Relaxed structures: Pm-3n V3Sb(100) on P63/mmc Ti(0001)

3 cells of V3Sb(100) on 10 of Ti(0001), with [010] along [1-100]; the film is strained by +3.6% and −0.3% in the plane and −0.6% along its normal. The learned potential PET-MAD placed the film on the substrate, for up to three pairs of terminations. DFT then relaxed up to 6 Å on each side of the interface, with the rest of the substrate held and the rest of the film rigid, and the same atoms of each slab alone.

The interface (15 Sb, 50 Ti and 45 V atoms), relaxed in r2SCAN+rVV10:
110
Lattice="0 5.0749 0 -14.65 0 0 0 0 35.84" pbc="T T F"
Ti -13.194 0.847 7.056
Ti -10.264 0.847 7.056
Ti -7.334 0.847 7.056
Ti -4.404 0.847 7.056
Ti -1.474 0.847 7.056
Ti -11.729 3.385 7.056
Ti -8.799 3.385 7.056
Ti -5.869 3.385 7.056
Ti -2.939 3.385 7.056
Ti -0.009 3.385 7.056
Ti -11.72 1.69 9.227
Ti -8.79 1.69 9.227
Ti -5.86 1.69 9.227
Ti -2.93 1.69 9.227
Ti 0 1.69 9.227
Ti -13.185 4.228 9.227
Ti -10.255 4.228 9.227
Ti -7.325 4.228 9.227
Ti -4.395 4.228 9.227
Ti -1.465 4.228 9.227
Ti -13.185 0.846 11.587
Ti -10.255 0.846 11.587
Ti -7.325 0.846 11.587
Ti -4.395 0.846 11.587
Ti -1.465 0.846 11.587
Ti -11.72 3.383 11.587
Ti -8.79 3.383 11.587
Ti -5.86 3.383 11.587
Ti -2.93 3.383 11.587
Ti 0 3.383 11.587
Ti -8.792 1.518 13.834
Ti -2.928 1.514 13.825
Ti -10.371 4.243 13.818
Ti -1.343 4.244 13.816
Ti -7.234 4.261 13.85
Ti -4.493 4.262 13.841
Ti -5.86 1.741 13.944
Ti -13.186 4.22 13.932
Ti -11.691 1.675 14.018
Ti -0.032 1.679 14.016
Ti -8.863 3.312 15.744
Ti -2.865 3.314 15.722
Ti -11.592 3.383 16.216
Ti -0.137 3.386 16.224
Ti -7.205 0.95 16.315
Ti -4.506 0.946 16.317
Ti -10.098 0.798 16.371
Ti -1.619 0.801 16.368
Ti -13.2 0.917 16.352
Ti -5.851 3.47 16.358
V -8.236 3.538 17.825
V -3.451 3.542 17.813
V -13.157 3.677 18.036
V -5.845 2.274 18.808
V -10.753 2.354 18.796
V -0.929 2.354 18.795
V -5.842 4.749 18.782
Sb -8.329 0.99 18.877
Sb -3.357 0.993 18.872
V -10.81 4.801 18.871
V -0.871 4.806 18.87
Sb -13.165 1.109 19.064
V -3.396 3.526 20.047
V -8.288 3.523 20.052
V -13.168 3.59 20.177
V -9.53 1.011 21.325
V -7.034 1.014 21.321
V -4.651 1.014 21.318
V -2.156 1.011 21.324
Sb -10.704 3.541 21.318
Sb -0.982 3.542 21.317
Sb -5.841 3.553 21.29
V -14.432 1.008 21.398
V -11.904 1.007 21.4
V -13.168 3.567 22.582
V -8.27 3.556 22.57
V -3.414 3.556 22.568
V -10.728 2.281 23.748
V -5.845 2.281 23.748
V -0.962 2.281 23.748
Sb -13.169 1.015 23.75
Sb -8.286 1.015 23.75
Sb -3.402 1.015 23.75
V -10.728 4.826 23.75
V -5.845 4.826 23.75
V -0.962 4.826 23.75
V -13.164 3.554 24.948
V -8.281 3.554 24.948
V -3.398 3.554 24.948
Sb -10.723 3.551 26.092
Sb -5.84 3.551 26.092
Sb -0.956 3.551 26.092
V -14.405 1.015 26.24
V -11.926 1.013 26.235
V -9.522 1.015 26.24
V -7.042 1.013 26.235
V -4.639 1.015 26.24
V -2.159 1.013 26.235
V -13.163 3.553 27.484
V -8.28 3.553 27.484
V -3.397 3.553 27.484
V -10.721 2.287 28.384
V -5.838 2.287 28.384
V -0.954 2.287 28.384
V -10.723 4.815 28.387
V -5.84 4.815 28.387
V -0.957 4.815 28.387
Sb -13.162 1.014 28.792
Sb -8.278 1.014 28.792
Sb -3.395 1.014 28.792

The strained slab of Pm-3n V3Sb(100) alone (15 Sb and 45 V atoms), relaxed in r2SCAN+rVV10:
60
Lattice="0 5.0749 0 -14.65 0 0 0 0 24" pbc="T T F"
V -12.548 3.43 6.489
V -8.963 3.43 6.479
V -3.171 3.435 6.534
Sb -8.25 0.892 7.346
Sb -13.248 0.893 7.361
Sb -3.454 0.897 7.393
V -10.741 2.176 7.679
V -1.026 2.229 7.654
V -5.843 2.252 7.659
V -5.839 4.61 7.657
V -1.028 4.634 7.653
V -10.741 4.685 7.677
V -13.182 3.43 8.64
V -8.268 3.43 8.631
V -3.406 3.433 8.688
V -14.399 0.894 9.937
V -11.962 0.894 9.938
V -9.514 0.894 9.936
V -7.074 0.894 9.923
V -4.643 0.895 9.932
V -2.182 0.895 9.928
Sb -10.733 3.432 10.037
Sb -5.853 3.432 10.045
Sb -0.967 3.432 10.037
V -13.166 3.43 11.229
V -8.305 3.43 11.234
V -3.404 3.43 11.254
Sb -13.179 0.892 12.403
Sb -8.296 0.892 12.403
Sb -3.412 0.892 12.403
V -10.738 2.158 12.401
V -5.855 2.158 12.401
V -0.972 2.158 12.401
V -10.738 4.703 12.403
V -5.855 4.703 12.403
V -0.972 4.703 12.403
V -13.174 3.431 13.601
V -8.291 3.431 13.601
V -3.408 3.431 13.601
Sb -10.733 3.428 14.745
Sb -5.85 3.428 14.745
Sb -0.966 3.428 14.745
V -14.415 0.892 14.892
V -11.936 0.89 14.888
V -9.532 0.892 14.892
V -7.052 0.89 14.888
V -4.649 0.892 14.892
V -2.169 0.89 14.888
V -13.173 3.43 16.136
V -8.29 3.43 16.136
V -3.406 3.43 16.136
V -10.731 2.164 17.036
V -5.848 2.164 17.036
V -0.964 2.164 17.036
V -10.733 4.692 17.039
V -5.85 4.692 17.039
V -0.967 4.692 17.039
Sb -13.172 0.891 17.445
Sb -8.289 0.891 17.445
Sb -3.405 0.891 17.445

The interface (15 Sb, 50 Ti and 45 V atoms), relaxed in r2SCAN+rVV10:
110
Lattice="0 5.0749 0 -14.65 0 0 0 0 35.84" pbc="T T F"
Ti -13.194 0.847 6.934
Ti -10.264 0.847 6.934
Ti -7.334 0.847 6.934
Ti -4.404 0.847 6.934
Ti -1.474 0.847 6.934
Ti -11.729 3.385 6.934
Ti -8.799 3.385 6.934
Ti -5.869 3.385 6.934
Ti -2.939 3.385 6.934
Ti -0.009 3.385 6.934
Ti -11.72 1.69 9.106
Ti -8.79 1.69 9.106
Ti -5.86 1.69 9.106
Ti -2.93 1.69 9.106
Ti 0 1.69 9.106
Ti -13.185 4.228 9.106
Ti -10.255 4.228 9.106
Ti -7.325 4.228 9.106
Ti -4.395 4.228 9.106
Ti -1.465 4.228 9.106
Ti -13.185 0.846 11.465
Ti -10.255 0.846 11.465
Ti -7.325 0.846 11.465
Ti -4.395 0.846 11.465
Ti -1.465 0.846 11.465
Ti -11.72 3.383 11.465
Ti -8.79 3.383 11.465
Ti -5.86 3.383 11.465
Ti -2.93 3.383 11.465
Ti 0 3.383 11.465
Ti -13.149 4.139 13.714
Ti -4.43 4.142 13.713
Ti -10.341 4.247 13.747
Ti -7.237 4.245 13.747
Ti -8.788 1.565 13.799
Ti -11.631 1.733 13.792
Ti -5.943 1.732 13.793
Ti -2.869 1.727 13.842
Ti -0.062 1.732 13.842
Ti -1.461 4.364 13.771
Ti -13.149 0.748 15.868
Ti -4.428 0.744 15.873
Ti -8.788 3.433 15.865
Ti -2.898 3.612 15.965
Ti -0.027 3.614 15.969
Ti -10.29 0.718 16.12
Ti -7.284 0.713 16.114
Ti -11.708 3.345 16.153
Ti -5.867 3.34 16.154
Ti -1.461 1.097 16.418
Sb -8.777 1.927 18.234
Sb -3.876 2.147 18.189
Sb -13.68 2.152 18.189
V -9.99 4.437 18.349
V -7.565 4.438 18.349
V -12.444 4.703 18.322
V -5.109 4.697 18.324
V -2.696 4.679 18.377
V -0.208 4.685 18.378
V -11.23 2.062 19.36
V -6.324 2.06 19.361
V -1.453 2.097 19.41
V -13.655 0.812 20.619
V -3.901 0.811 20.62
V -8.777 3.307 20.63
V -8.776 0.763 20.679
V -13.674 3.354 20.651
V -3.88 3.352 20.65
Sb -11.223 4.598 20.703
Sb -6.332 4.596 20.704
Sb -1.453 4.62 20.724
V -11.217 2.062 21.808
V -6.337 2.061 21.808
V -1.452 2.072 21.814
Sb -13.661 2.064 23.077
Sb -8.777 2.064 23.077
Sb -3.894 2.064 23.077
V -12.463 4.604 23.079
V -9.973 4.6 23.077
V -7.579 4.604 23.079
V -5.09 4.6 23.077
V -2.696 4.604 23.079
V -0.207 4.6 23.077
V -11.218 2.066 24.302
V -6.335 2.066 24.302
V -1.452 2.066 24.302
V -13.663 0.804 25.514
V -8.78 0.804 25.514
V -3.897 0.804 25.514
V -13.664 3.329 25.513
V -8.781 3.329 25.513
V -3.897 3.329 25.513
Sb -11.221 4.603 25.451
Sb -6.338 4.603 25.451
Sb -1.454 4.603 25.451
V -11.219 2.067 26.771
V -6.335 2.067 26.771
V -1.452 2.067 26.771
V -12.288 4.606 27.912
V -10.15 4.606 27.909
V -7.404 4.606 27.912
V -5.266 4.606 27.909
V -2.521 4.606 27.912
V -0.383 4.606 27.909
Sb -13.66 2.069 28.038
Sb -8.777 2.069 28.038
Sb -3.894 2.069 28.038
V -11.22 2.057 28.946
V -6.337 2.057 28.946
V -1.454 2.057 28.946

The strained slab of Pm-3n V3Sb(100) alone (15 Sb and 45 V atoms), relaxed in r2SCAN+rVV10:
60
Lattice="0 5.0749 0 -14.65 0 0 0 0 24" pbc="T T F"
Sb -13.656 2.047 6.524
Sb -8.773 2.047 6.524
Sb -3.89 2.047 6.524
V -12.625 4.585 6.983
V -9.804 4.584 6.983
V -7.742 4.585 6.983
V -4.921 4.584 6.983
V -2.858 4.585 6.983
V -0.037 4.584 6.983
V -11.214 2.047 7.941
V -6.331 2.047 7.941
V -1.448 2.047 7.941
V -13.656 0.794 9.121
V -8.773 0.794 9.121
V -3.89 0.794 9.121
V -13.656 3.3 9.121
V -8.773 3.3 9.121
V -3.889 3.3 9.121
Sb -11.214 4.584 9.232
Sb -6.331 4.584 9.232
Sb -1.448 4.584 9.232
V -11.214 2.047 10.328
V -6.331 2.047 10.328
V -1.448 2.047 10.328
Sb -13.656 2.046 11.59
Sb -8.773 2.046 11.59
Sb -3.89 2.046 11.59
V -12.458 4.586 11.592
V -9.969 4.582 11.59
V -7.575 4.586 11.592
V -5.086 4.582 11.59
V -2.692 4.586 11.592
V -0.202 4.582 11.59
V -11.214 2.048 12.815
V -6.331 2.048 12.815
V -1.447 2.048 12.815
V -13.659 0.786 14.027
V -8.776 0.786 14.027
V -3.892 0.786 14.027
V -13.66 3.311 14.026
V -8.776 3.311 14.026
V -3.893 3.311 14.026
Sb -11.217 4.585 13.964
Sb -6.333 4.585 13.964
Sb -1.45 4.585 13.964
V -11.214 2.049 15.284
V -6.331 2.049 15.284
V -1.448 2.049 15.284
V -12.283 4.588 16.425
V -10.145 4.588 16.422
V -7.4 4.588 16.425
V -5.262 4.588 16.422
V -2.517 4.588 16.425
V -0.379 4.588 16.422
Sb -13.656 2.05 16.552
Sb -8.773 2.05 16.552
Sb -3.889 2.05 16.552
V -11.216 2.039 17.459
V -6.333 2.039 17.459
V -1.45 2.039 17.459
